Relaxed structures from a DFT study of these cases:
- a 2-atom Ru cluster on bare tetragonal W2N(001), of the β-Mo2N type
- a single Ru adatom on bare tetragonal W2N(001), of the β-Mo2N type
- a 3-atom Ru cluster on bare tetragonal W2N(001), of the β-Mo2N type
- a 4-atom Ru cluster on bare tetragonal W2N(001), of the β-Mo2N type
- a 5-atom Ru cluster on bare tetragonal W2N(001), of the β-Mo2N type
- a 6-atom Ru cluster on bare tetragonal W2N(001), of the β-Mo2N type

They can include metastable forms and reference structures, such as a clean host or a free molecule. Learned potentials proposed many of the starting structures, and made any amorphous part.

A slab (N32Ru6W64), relaxed in PBEsol with the first 48 atoms held:
102
Lattice="12.1025 0 0 0 12.1025 0 0 0 24.8" pbc="T T F"
W 3.026 0 2
W 9.077 0 2
W 0 3.026 2
W 6.051 3.026 2
W 3.026 6.051 2
W 9.077 6.051 2
W 0 9.077 2
W 6.051 9.077 2
N 4.538 1.513 2.143
N 10.59 1.513 2.143
N 1.513 4.538 2.143
N 7.564 4.538 2.143
N 4.538 7.564 2.143
N 10.59 7.564 2.143
N 1.513 10.59 2.143
N 7.564 10.59 2.143
W 0 0 2.286
W 6.051 0 2.286
W 3.026 3.026 2.286
W 9.077 3.026 2.286
W 0 6.051 2.286
W 6.051 6.051 2.286
W 3.026 9.077 2.286
W 9.077 9.077 2.286
W 1.513 1.513 3.96
W 7.564 1.513 3.96
W 4.538 4.538 3.96
W 10.59 4.538 3.96
W 1.513 7.564 3.96
W 7.564 7.564 3.96
W 4.538 10.59 3.96
W 10.59 10.59 3.96
N 3.026 0 4.103
N 9.077 0 4.103
N 0 3.026 4.103
N 6.051 3.026 4.103
N 3.026 6.051 4.103
N 9.077 6.051 4.103
N 0 9.077 4.103
N 6.051 9.077 4.103
W 4.538 1.513 4.246
W 10.59 1.513 4.246
W 1.513 4.538 4.246
W 7.564 4.538 4.246
W 4.538 7.564 4.246
W 10.59 7.564 4.246
W 1.513 10.59 4.246
W 7.564 10.59 4.246
N 7.539 1.534 6.023
W 9.014 3.09 6.027
N 4.532 4.527 6.047
N 10.569 4.561 6.023
N 1.546 7.538 6.046
N 7.575 7.57 6.046
N 4.563 10.556 6.045
W 12.054 0.049 6.082
N 1.488 1.515 6.124
W 2.989 3.018 6.138
W 0.026 6.048 6.075
W 6.056 6.047 6.09
W 3.086 9.018 6.093
W 9.086 9.113 6.137
N 10.585 10.613 6.118
W 6.055 12.076 6.074
W 3.104 0.004 6.256
W 0.052 3.116 6.327
W 6.064 3.07 6.288
W 3.07 6.044 6.309
W 9.034 6.04 6.288
W 6.059 9.033 6.308
W 12.098 8.997 6.253
W 8.987 12.05 6.322
W 4.599 1.483 8.021
W 10.398 1.7 8.008
W 4.579 4.542 8.038
W 7.549 4.552 7.951
W 4.572 7.531 7.96
W 7.56 7.524 8.037
W 10.618 7.513 8.022
W 7.529 10.564 8.049
W 7.546 1.423 8.055
W 1.537 4.581 8.05
W 10.678 4.562 8.056
W 1.484 7.64 8.095
W 1.587 10.513 8.083
W 4.468 10.619 8.094
N 0.132 11.947 8.107
W 1.859 1.487 8.219
N 8.97 3.133 8.192
N 0.032 6.05 8.243
W 10.637 10.258 8.212
N 6.057 12.071 8.242
N 3.15 3.098 8.332
N 3.148 8.958 8.28
N 9.007 8.957 8.327
N 6.065 6.039 8.351
Ru 0.077 2.818 9.304
Ru 9.29 12.024 9.309
Ru 0.051 9.014 9.69
Ru 3.083 12.051 9.685
Ru 11.706 0.409 9.904
Ru 1.168 10.935 10.59

A slab (N32Ru6W64), relaxed in PBEsol with the first 48 atoms held:
102
Lattice="12.1025 0 0 0 12.1025 0 0 0 24.8" pbc="T T F"
W 3.026 0 2
W 9.077 0 2
W 0 3.026 2
W 6.051 3.026 2
W 3.026 6.051 2
W 9.077 6.051 2
W 0 9.077 2
W 6.051 9.077 2
N 4.538 1.513 2.143
N 10.59 1.513 2.143
N 1.513 4.538 2.143
N 7.564 4.538 2.143
N 4.538 7.564 2.143
N 10.59 7.564 2.143
N 1.513 10.59 2.143
N 7.564 10.59 2.143
W 0 0 2.286
W 6.051 0 2.286
W 3.026 3.026 2.286
W 9.077 3.026 2.286
W 0 6.051 2.286
W 6.051 6.051 2.286
W 3.026 9.077 2.286
W 9.077 9.077 2.286
W 1.513 1.513 3.96
W 7.564 1.513 3.96
W 4.538 4.538 3.96
W 10.59 4.538 3.96
W 1.513 7.564 3.96
W 7.564 7.564 3.96
W 4.538 10.59 3.96
W 10.59 10.59 3.96
N 3.026 0 4.103
N 9.077 0 4.103
N 0 3.026 4.103
N 6.051 3.026 4.103
N 3.026 6.051 4.103
N 9.077 6.051 4.103
N 0 9.077 4.103
N 6.051 9.077 4.103
W 4.538 1.513 4.246
W 10.59 1.513 4.246
W 1.513 4.538 4.246
W 7.564 4.538 4.246
W 4.538 7.564 4.246
W 10.59 7.564 4.246
W 1.513 10.59 4.246
W 7.564 10.59 4.246
W 12.095 12.091 5.881
N 7.536 1.538 6.038
N 4.536 4.557 6.047
W 3.074 9.019 6.043
W 6.038 0.005 6.088
N 1.52 1.524 6.1
W 3.049 3.038 6.127
W 9.014 3.08 6.098
N 10.571 4.551 6.067
W 0.014 6.044 6.073
W 6.042 6.06 6.089
N 1.516 7.56 6.053
N 7.56 7.57 6.055
W 9.05 9.069 6.143
N 4.545 10.579 6.057
W 0.082 3.125 6.238
N 10.574 10.635 6.158
W 3.123 0.1 6.259
W 6.052 3.067 6.315
W 9.023 6.02 6.308
W 3.063 6.092 6.312
W 6.015 9.04 6.317
W 12.019 8.988 6.269
W 8.971 12.026 6.319
N 0.06 0.192 7.86
W 4.509 1.481 8.048
W 1.442 4.505 8.037
W 4.544 4.581 8.038
W 7.546 4.555 7.968
W 7.521 7.514 8.048
W 10.635 7.47 8.029
W 4.534 7.569 7.966
W 1.489 10.608 7.998
W 7.654 1.451 8.075
W 10.663 1.632 8.075
W 10.675 4.412 8.114
W 1.409 7.69 8.128
W 7.499 10.631 8.069
W 4.388 10.715 8.118
N 6.028 0.015 8.237
W 1.609 1.687 8.174
N 0.02 6.033 8.233
N 3.084 9.015 8.183
W 10.463 10.207 8.24
N 3.122 3.138 8.341
N 8.982 3.117 8.268
N 6.027 6.049 8.352
N 8.952 8.908 8.354
Ru 9.343 12.09 9.361
Ru 12.012 2.77 9.715
Ru 0.245 9.316 9.686
Ru 2.694 11.905 9.656
Ru 12.042 11.999 9.798
Ru 1.319 10.788 11.293

A slab (N32Ru6W64), relaxed in PBEsol with the first 48 atoms held:
102
Lattice="12.1025 0 0 0 12.1025 0 0 0 24.8" pbc="T T F"
W 3.026 0 2
W 9.077 0 2
W 0 3.026 2
W 6.051 3.026 2
W 3.026 6.051 2
W 9.077 6.051 2
W 0 9.077 2
W 6.051 9.077 2
N 4.538 1.513 2.143
N 10.59 1.513 2.143
N 1.513 4.538 2.143
N 7.564 4.538 2.143
N 4.538 7.564 2.143
N 10.59 7.564 2.143
N 1.513 10.59 2.143
N 7.564 10.59 2.143
W 0 0 2.286
W 6.051 0 2.286
W 3.026 3.026 2.286
W 9.077 3.026 2.286
W 0 6.051 2.286
W 6.051 6.051 2.286
W 3.026 9.077 2.286
W 9.077 9.077 2.286
W 1.513 1.513 3.96
W 7.564 1.513 3.96
W 4.538 4.538 3.96
W 10.59 4.538 3.96
W 1.513 7.564 3.96
W 7.564 7.564 3.96
W 4.538 10.59 3.96
W 10.59 10.59 3.96
N 3.026 0 4.103
N 9.077 0 4.103
N 0 3.026 4.103
N 6.051 3.026 4.103
N 3.026 6.051 4.103
N 9.077 6.051 4.103
N 0 9.077 4.103
N 6.051 9.077 4.103
W 4.538 1.513 4.246
W 10.59 1.513 4.246
W 1.513 4.538 4.246
W 7.564 4.538 4.246
W 4.538 7.564 4.246
W 10.59 7.564 4.246
W 1.513 10.59 4.246
W 7.564 10.59 4.246
W 6.092 6.005 5.889
W 2.996 9.11 5.883
W 6.055 0.009 6.138
W 12.042 0.028 6.095
N 1.501 1.517 6.053
N 7.57 1.516 6.054
W 3.019 3.015 6.121
W 9.083 3.014 6.096
N 4.561 4.537 6.075
N 10.594 4.531 6.062
W 12.087 6.022 6.135
N 1.552 7.557 6.133
N 7.567 7.555 6.091
W 9.08 9.104 6.121
N 4.536 10.604 6.082
N 10.584 10.599 6.072
W 9.097 0.038 6.33
W 3.092 0.058 6.29
W 6.066 3.023 6.321
W 12.057 2.975 6.321
W 2.922 5.919 6.309
W 9.049 6.027 6.316
W 12.101 9.059 6.276
W 6.171 9.192 6.256
N 6.112 6.039 7.915
W 4.627 7.659 7.949
N 3.093 9.214 7.894
W 1.547 1.437 8.043
W 4.545 1.491 7.981
W 7.589 1.545 8.046
W 10.592 1.514 7.988
W 7.543 4.563 7.987
W 1.52 10.578 8.029
W 1.555 4.536 8.09
W 4.414 4.458 8.123
W 10.513 4.519 8.056
W 10.559 7.639 8.06
W 7.519 10.539 8.072
W 10.747 10.519 8.113
W 1.228 7.41 8.201
W 7.531 7.698 8.161
W 4.706 10.591 8.15
N 12.072 0.058 8.306
N 3.001 2.927 8.343
N 11.961 5.926 8.343
N 9.102 9.138 8.309
N 6.108 0.093 8.354
N 9.071 3.005 8.355
Ru 3.128 6.237 9.481
Ru 0.229 9.095 9.666
Ru 3.016 8.812 9.821
Ru 5.741 8.851 9.779
Ru 5.676 6.22 9.86
Ru 4.292 7.486 11.388

A slab (N32Ru6W64), relaxed in PBEsol with the first 48 atoms held:
102
Lattice="12.1025 0 0 0 12.1025 0 0 0 24.8" pbc="T T F"
W 3.026 0 2
W 9.077 0 2
W 0 3.026 2
W 6.051 3.026 2
W 3.026 6.051 2
W 9.077 6.051 2
W 0 9.077 2
W 6.051 9.077 2
N 4.538 1.513 2.143
N 10.59 1.513 2.143
N 1.513 4.538 2.143
N 7.564 4.538 2.143
N 4.538 7.564 2.143
N 10.59 7.564 2.143
N 1.513 10.59 2.143
N 7.564 10.59 2.143
W 0 0 2.286
W 6.051 0 2.286
W 3.026 3.026 2.286
W 9.077 3.026 2.286
W 0 6.051 2.286
W 6.051 6.051 2.286
W 3.026 9.077 2.286
W 9.077 9.077 2.286
W 1.513 1.513 3.96
W 7.564 1.513 3.96
W 4.538 4.538 3.96
W 10.59 4.538 3.96
W 1.513 7.564 3.96
W 7.564 7.564 3.96
W 4.538 10.59 3.96
W 10.59 10.59 3.96
N 3.026 0 4.103
N 9.077 0 4.103
N 0 3.026 4.103
N 6.051 3.026 4.103
N 3.026 6.051 4.103
N 9.077 6.051 4.103
N 0 9.077 4.103
N 6.051 9.077 4.103
W 4.538 1.513 4.246
W 10.59 1.513 4.246
W 1.513 4.538 4.246
W 7.564 4.538 4.246
W 4.538 7.564 4.246
W 10.59 7.564 4.246
W 1.513 10.59 4.246
W 7.564 10.59 4.246
W 6.035 0.002 5.848
N 10.584 4.542 6.035
N 7.549 1.504 6.078
N 1.51 1.569 6.061
W 9.083 3.027 6.102
N 4.539 4.558 6.055
W 6.1 6.015 6.063
W 12.089 6.056 6.073
N 7.592 7.536 6.051
N 1.517 7.582 6.059
W 9.099 9.026 6.078
N 4.51 10.617 6.057
N 10.592 10.58 6.065
W 12.069 12.074 6.088
W 3.05 3.047 6.237
W 6.051 9.002 6.222
W 9.111 0.039 6.251
W 0.007 3.054 6.298
W 6.117 3.118 6.297
W 9.1 6.035 6.316
W 2.984 6.068 6.304
W 12.04 9.019 6.287
W 2.995 9.157 6.311
W 2.954 0.072 6.397
N 6.322 12.087 7.878
W 10.46 1.439 8.046
W 4.801 1.573 7.987
W 7.583 4.547 7.971
W 10.616 4.515 8.026
W 4.65 7.545 8.009
W 10.564 7.532 7.961
W 1.24 1.405 8.094
W 1.569 4.641 8.062
W 4.526 4.679 8.12
W 1.332 7.561 8.106
W 7.505 7.648 8.099
W 4.853 10.539 8.11
W 10.399 10.645 8.105
W 7.733 1.544 8.155
W 1.256 10.5 8.185
N 9.126 3.125 8.338
N 6.132 6.012 8.276
N 12.059 6.004 8.325
N 9.136 8.956 8.279
W 7.675 10.57 8.288
N 11.908 12.051 8.35
Ru 3.14 12.041 9.105
Ru 3.061 2.616 9.233
Ru 3.297 9.079 9.315
N 3.021 4.582 9.37
N 1.316 9.018 9.421
Ru 6.032 9.155 9.693
Ru 6.075 0.077 9.803
Ru 8.882 12.077 9.786

A slab (N32Ru6W64, net moment 1 μB), relaxed in r2SCAN+rVV10 with the first 48 atoms held:
102
Lattice="12.1025 0 0 0 12.1025 0 0 0 24.8" pbc="T T F"
W 3.026 0 2
W 9.077 0 2
W 0 3.026 2
W 6.051 3.026 2
W 3.026 6.051 2
W 9.077 6.051 2
W 0 9.077 2
W 6.051 9.077 2
N 4.538 1.513 2.143
N 10.59 1.513 2.143
N 1.513 4.538 2.143
N 7.564 4.538 2.143
N 4.538 7.564 2.143
N 10.59 7.564 2.143
N 1.513 10.59 2.143
N 7.564 10.59 2.143
W 0 0 2.286
W 6.051 0 2.286
W 3.026 3.026 2.286
W 9.077 3.026 2.286
W 0 6.051 2.286
W 6.051 6.051 2.286
W 3.026 9.077 2.286
W 9.077 9.077 2.286
W 1.513 1.513 3.96
W 7.564 1.513 3.96
W 4.538 4.538 3.96
W 10.59 4.538 3.96
W 1.513 7.564 3.96
W 7.564 7.564 3.96
W 4.538 10.59 3.96
W 10.59 10.59 3.96
N 3.026 0 4.103
N 9.077 0 4.103
N 0 3.026 4.103
N 6.051 3.026 4.103
N 3.026 6.051 4.103
N 9.077 6.051 4.103
N 0 9.077 4.103
N 6.051 9.077 4.103
W 4.538 1.513 4.246
W 10.59 1.513 4.246
W 1.513 4.538 4.246
W 7.564 4.538 4.246
W 4.538 7.564 4.246
W 10.59 7.564 4.246
W 1.513 10.59 4.246
W 7.564 10.59 4.246
W 2.993 9.108 5.925
W 12.059 0.045 5.984
N 7.561 1.508 6.049
N 1.494 1.516 6.05
W 3.026 3.013 6.113
W 9.086 3.014 6.092
N 4.559 4.519 6.069
N 10.595 4.543 6.051
W 0 6.047 6.112
W 6.106 5.997 6.09
N 7.585 7.546 6.071
N 1.523 7.579 6.108
W 9.09 9.075 6.119
N 4.527 10.581 6.101
N 10.59 10.611 6.051
W 6.058 12.099 6.108
W 9.101 0.045 6.313
W 3.095 0.083 6.32
W 12.054 2.999 6.313
W 6.117 3.059 6.324
W 2.971 5.944 6.277
W 9.043 5.985 6.325
W 12.02 9.01 6.328
W 6.157 9.131 6.276
N 3.151 8.969 7.92
W 7.617 1.522 8.047
W 10.606 1.496 7.963
W 7.585 4.515 7.979
W 10.577 4.478 8.049
N 12.024 0.075 8.131
W 1.664 1.528 8.1
W 4.559 1.504 8.059
W 1.599 4.541 8.052
W 4.464 4.622 8.113
W 4.576 7.531 8.137
W 10.591 7.542 8.062
W 7.476 7.636 8.115
W 10.565 10.436 8.099
W 7.543 10.507 8.051
W 1.37 10.752 8.079
W 1.458 7.3 8.194
W 4.78 10.623 8.189
N 6.184 0.069 8.327
N 3.079 3.039 8.321
N 6.165 5.934 8.293
N 12.028 5.906 8.329
N 9.054 9.023 8.328
N 9.094 3.002 8.382
Ru 0.153 8.991 9.513
Ru 3.115 11.96 9.544
Ru 3.104 6.325 9.716
Ru 5.773 8.987 9.725
Ru 2.817 9.29 9.811
Ru 1.178 10.904 10.656

A slab (N32Ru6W64), relaxed in RPBE with the first 48 atoms held:
102
Lattice="12.1025 0 0 0 12.1025 0 0 0 24.8" pbc="T T F"
W 3.026 0 2
W 9.077 0 2
W 0 3.026 2
W 6.051 3.026 2
W 3.026 6.051 2
W 9.077 6.051 2
W 0 9.077 2
W 6.051 9.077 2
N 4.538 1.513 2.143
N 10.59 1.513 2.143
N 1.513 4.538 2.143
N 7.564 4.538 2.143
N 4.538 7.564 2.143
N 10.59 7.564 2.143
N 1.513 10.59 2.143
N 7.564 10.59 2.143
W 0 0 2.286
W 6.051 0 2.286
W 3.026 3.026 2.286
W 9.077 3.026 2.286
W 0 6.051 2.286
W 6.051 6.051 2.286
W 3.026 9.077 2.286
W 9.077 9.077 2.286
W 1.513 1.513 3.96
W 7.564 1.513 3.96
W 4.538 4.538 3.96
W 10.59 4.538 3.96
W 1.513 7.564 3.96
W 7.564 7.564 3.96
W 4.538 10.59 3.96
W 10.59 10.59 3.96
N 3.026 0 4.103
N 9.077 0 4.103
N 0 3.026 4.103
N 6.051 3.026 4.103
N 3.026 6.051 4.103
N 9.077 6.051 4.103
N 0 9.077 4.103
N 6.051 9.077 4.103
W 4.538 1.513 4.246
W 10.59 1.513 4.246
W 1.513 4.538 4.246
W 7.564 4.538 4.246
W 4.538 7.564 4.246
W 10.59 7.564 4.246
W 1.513 10.59 4.246
W 7.564 10.59 4.246
W 2.999 9.104 5.988
W 12.066 0.036 6.116
N 1.507 1.516 6.1
N 7.562 1.505 6.1
W 9.085 3.017 6.146
N 4.558 4.523 6.122
N 10.597 4.541 6.1
N 7.58 7.545 6.122
N 10.587 10.595 6.1
W 3.028 3.018 6.184
W 6.093 6.009 6.18
W 0.006 6.053 6.192
N 1.532 7.571 6.161
W 9.085 9.075 6.184
N 4.532 10.571 6.161
W 6.049 12.097 6.193
W 2.974 5.958 6.33
W 6.145 9.128 6.33
W 9.104 0.045 6.378
W 3.085 0.062 6.363
W 12.058 2.999 6.378
W 6.106 3.054 6.389
W 9.049 5.997 6.389
W 12.041 9.018 6.362
W 7.611 1.522 8.132
W 10.595 1.508 8.068
W 7.588 4.514 8.077
W 10.58 4.492 8.132
W 1.597 4.563 8.149
N 3.109 8.994 8.054
W 7.541 10.505 8.148
W 1.631 1.464 8.19
W 4.533 1.492 8.169
W 4.462 4.626 8.21
W 7.476 7.641 8.21
W 10.611 7.571 8.168
W 10.639 10.473 8.19
W 1.403 10.697 8.242
N 12.028 0.075 8.323
W 1.468 7.365 8.302
W 4.564 7.538 8.313
W 4.74 10.632 8.302
N 3.047 3.028 8.428
N 6.161 5.942 8.431
N 9.075 9.055 8.428
N 6.176 0.069 8.454
N 9.095 3.008 8.515
N 12.034 5.928 8.453
Ru 0.117 8.981 9.759
Ru 3.121 11.982 9.755
Ru 3.102 6.302 9.87
Ru 5.801 9 9.87
Ru 2.815 9.281 10.008
Ru 1.189 10.914 10.885

A slab (N32Ru6W64, net moment 0.1 μB), relaxed in r2SCAN+rVV10 with the first 48 atoms held:
102
Lattice="12.1025 0 0 0 12.1025 0 0 0 24.8" pbc="T T F"
W 3.026 0 2
W 9.077 0 2
W 0 3.026 2
W 6.051 3.026 2
W 3.026 6.051 2
W 9.077 6.051 2
W 0 9.077 2
W 6.051 9.077 2
N 4.538 1.513 2.143
N 10.59 1.513 2.143
N 1.513 4.538 2.143
N 7.564 4.538 2.143
N 4.538 7.564 2.143
N 10.59 7.564 2.143
N 1.513 10.59 2.143
N 7.564 10.59 2.143
W 0 0 2.286
W 6.051 0 2.286
W 3.026 3.026 2.286
W 9.077 3.026 2.286
W 0 6.051 2.286
W 6.051 6.051 2.286
W 3.026 9.077 2.286
W 9.077 9.077 2.286
W 1.513 1.513 3.96
W 7.564 1.513 3.96
W 4.538 4.538 3.96
W 10.59 4.538 3.96
W 1.513 7.564 3.96
W 7.564 7.564 3.96
W 4.538 10.59 3.96
W 10.59 10.59 3.96
N 3.026 0 4.103
N 9.077 0 4.103
N 0 3.026 4.103
N 6.051 3.026 4.103
N 3.026 6.051 4.103
N 9.077 6.051 4.103
N 0 9.077 4.103
N 6.051 9.077 4.103
W 4.538 1.513 4.246
W 10.59 1.513 4.246
W 1.513 4.538 4.246
W 7.564 4.538 4.246
W 4.538 7.564 4.246
W 10.59 7.564 4.246
W 1.513 10.59 4.246
W 7.564 10.59 4.246
W 6.094 6.004 5.868
W 2.997 9.107 5.859
W 6.053 0.008 6.138
W 12.039 0.024 6.098
N 1.5 1.517 6.06
N 7.566 1.516 6.057
W 3.024 3.014 6.125
W 9.081 3.013 6.096
N 4.564 4.548 6.086
N 10.596 4.533 6.067
W 12.086 6.032 6.136
N 1.562 7.561 6.15
N 7.559 7.552 6.103
W 9.078 9.1 6.098
N 4.532 10.597 6.089
N 10.579 10.594 6.071
W 9.1 0.049 6.347
W 3.091 0.066 6.305
W 6.066 3.023 6.342
W 12.046 2.966 6.341
W 2.911 5.904 6.337
W 9.045 6.018 6.333
W 12.093 9.056 6.31
W 6.177 9.198 6.276
N 6.099 6.031 7.902
N 3.091 9.202 7.874
W 4.541 1.482 7.986
W 10.588 1.516 8
W 7.539 4.568 7.992
W 4.628 7.667 7.983
W 1.544 1.428 8.057
W 7.584 1.542 8.057
W 1.548 4.535 8.096
W 4.387 4.462 8.142
W 10.509 4.521 8.066
W 10.55 7.636 8.059
W 7.509 10.523 8.077
W 10.74 10.546 8.11
W 1.526 10.561 8.05
W 1.229 7.406 8.222
W 7.51 7.69 8.186
W 4.694 10.59 8.163
N 12.068 0.06 8.328
N 9.099 9.134 8.296
N 6.106 0.095 8.384
N 2.992 2.916 8.372
N 9.066 3.004 8.377
N 11.959 5.918 8.368
Ru 3.132 6.242 9.521
Ru 0.221 9.09 9.696
Ru 3.101 8.845 9.842
Ru 5.776 8.855 9.837
Ru 5.707 6.241 9.883
Ru 4.294 7.455 11.444

A slab (N32Ru6W64, net moment 1.1 μB), relaxed in RPBE with the first 48 atoms held:
102
Lattice="12.1025 0 0 0 12.1025 0 0 0 24.8" pbc="T T F"
W 3.026 0 2
W 9.077 0 2
W 0 3.026 2
W 6.051 3.026 2
W 3.026 6.051 2
W 9.077 6.051 2
W 0 9.077 2
W 6.051 9.077 2
N 4.538 1.513 2.143
N 10.59 1.513 2.143
N 1.513 4.538 2.143
N 7.564 4.538 2.143
N 4.538 7.564 2.143
N 10.59 7.564 2.143
N 1.513 10.59 2.143
N 7.564 10.59 2.143
W 0 0 2.286
W 6.051 0 2.286
W 3.026 3.026 2.286
W 9.077 3.026 2.286
W 0 6.051 2.286
W 6.051 6.051 2.286
W 3.026 9.077 2.286
W 9.077 9.077 2.286
W 1.513 1.513 3.96
W 7.564 1.513 3.96
W 4.538 4.538 3.96
W 10.59 4.538 3.96
W 1.513 7.564 3.96
W 7.564 7.564 3.96
W 4.538 10.59 3.96
W 10.59 10.59 3.96
N 3.026 0 4.103
N 9.077 0 4.103
N 0 3.026 4.103
N 6.051 3.026 4.103
N 3.026 6.051 4.103
N 9.077 6.051 4.103
N 0 9.077 4.103
N 6.051 9.077 4.103
W 4.538 1.513 4.246
W 10.59 1.513 4.246
W 1.513 4.538 4.246
W 7.564 4.538 4.246
W 4.538 7.564 4.246
W 10.59 7.564 4.246
W 1.513 10.59 4.246
W 7.564 10.59 4.246
W 6.093 6.009 5.94
W 3 9.115 5.931
N 1.501 1.514 6.112
N 7.561 1.512 6.112
N 4.558 4.544 6.142
N 10.592 4.537 6.117
N 4.524 10.59 6.149
N 10.581 10.596 6.132
W 6.04 0.007 6.211
W 12.055 0.013 6.169
W 3.028 3.022 6.204
W 9.082 3.019 6.164
W 12.093 6.046 6.212
N 1.544 7.565 6.183
N 7.559 7.553 6.154
W 9.085 9.096 6.206
W 12.097 9.065 6.349
W 6.152 9.176 6.349
W 9.093 0.041 6.415
W 3.078 0.063 6.381
W 6.058 3.019 6.411
W 12.062 2.986 6.403
W 2.918 5.927 6.375
W 9.047 6.022 6.398
N 6.088 6.019 8.012
N 3 9.125 7.994
W 1.534 1.473 8.143
W 4.539 1.496 8.096
W 7.587 1.538 8.147
W 10.587 1.513 8.096
W 7.544 4.566 8.098
W 4.593 7.601 8.133
W 4.402 4.52 8.245
W 10.533 4.532 8.152
W 1.559 4.592 8.202
W 10.629 7.64 8.18
W 1.49 10.548 8.167
W 7.507 10.536 8.185
W 10.727 10.519 8.219
W 1.354 7.492 8.326
W 7.548 7.692 8.269
W 4.665 10.579 8.268
N 6.085 0.078 8.496
N 12.074 0.069 8.452
N 3.001 2.943 8.498
N 9.076 3.011 8.507
N 12 5.963 8.483
N 9.108 9.125 8.465
Ru 3.15 6.229 9.796
Ru 0.192 9.085 9.878
Ru 3.167 8.87 10.023
Ru 5.819 8.894 9.957
Ru 5.762 6.269 10.052
Ru 4.406 7.525 11.671
